Relaxed surfaces of HfIr3 (Pm-3m)

Miller indices refer to the conventional cell with roughly a = 3.9 Å. A slab's termination, or an adsorbate's site, needn't be the most stable one. Unless it was free, the lattice is the bulk crystal's, which may come from another functional.

A (111) slab (4 Hf and 12 Ir atoms), relaxed in r2SCAN:
16
Lattice="5.575 0 0 2.7875 4.8281 0 0 0 21.828" pbc="T T F"
Hf 5.575 3.219 7.529
Ir 1.403 0.81 7.576
Ir 4.172 0.81 7.576
Ir 2.788 3.209 7.576
Hf 2.788 1.609 9.768
Ir 5.575 1.63 9.778
Ir 4.199 4.013 9.778
Ir 6.951 4.013 9.778
Hf 0 0 12.06
Ir 4.199 2.424 12.05
Ir 6.951 2.424 12.05
Ir 5.575 4.808 12.05
Ir 1.385 0.8 14.252
Ir 4.19 0.8 14.252
Ir 2.788 3.229 14.252
Hf 5.575 3.219 14.299

A (111) slab with CO added as an adsorbate (1 C, 4 Hf, 12 Ir and 1 O atoms), relaxed in r2SCAN with the first 8 atoms held:
18
Lattice="5.575 0 0 2.7875 4.8281 0 0 0 21.828" pbc="T T F"
Ir 1.403 0.81 6.326
Ir 4.172 0.81 6.326
Ir 2.788 3.209 6.326
Hf 5.575 3.219 6.279
Hf 2.788 1.609 8.518
Ir 5.575 1.63 8.528
Ir 4.199 4.013 8.528
Ir 6.951 4.013 8.528
Hf 5.575 0.001 10.832
Ir 4.198 2.426 10.787
Ir 6.951 2.426 10.787
Ir 5.575 4.81 10.787
Ir 1.415 0.82 13.048
Ir 4.158 0.82 13.045
Ir 2.787 3.196 13.05
Hf 5.574 3.221 13.016
C 5.575 0.002 14.358
O 5.57 0.006 15.553

A (111) slab with CO added as an adsorbate (1 C, 4 Hf, 12 Ir and 1 O atoms), relaxed in r2SCAN with the first 8 atoms held:
18
Lattice="5.575 0 0 2.7875 4.8281 0 0 0 21.828" pbc="T T F"
Ir 1.403 0.81 6.326
Ir 4.172 0.81 6.326
Ir 2.788 3.209 6.326
Hf 5.575 3.219 6.279
Hf 2.788 1.609 8.518
Ir 5.575 1.63 8.528
Ir 4.199 4.013 8.528
Ir 6.951 4.013 8.528
Ir 4.203 2.408 10.808
Ir 6.959 2.42 10.8
Hf 2.802 4.82 10.815
Ir 5.591 4.813 10.808
Ir 1.376 0.798 12.988
Ir 2.784 3.238 12.988
Hf 5.564 3.225 13.022
Ir 4.149 0.823 13.197
C 4.266 0.756 15.038
O 4.32 0.725 16.19
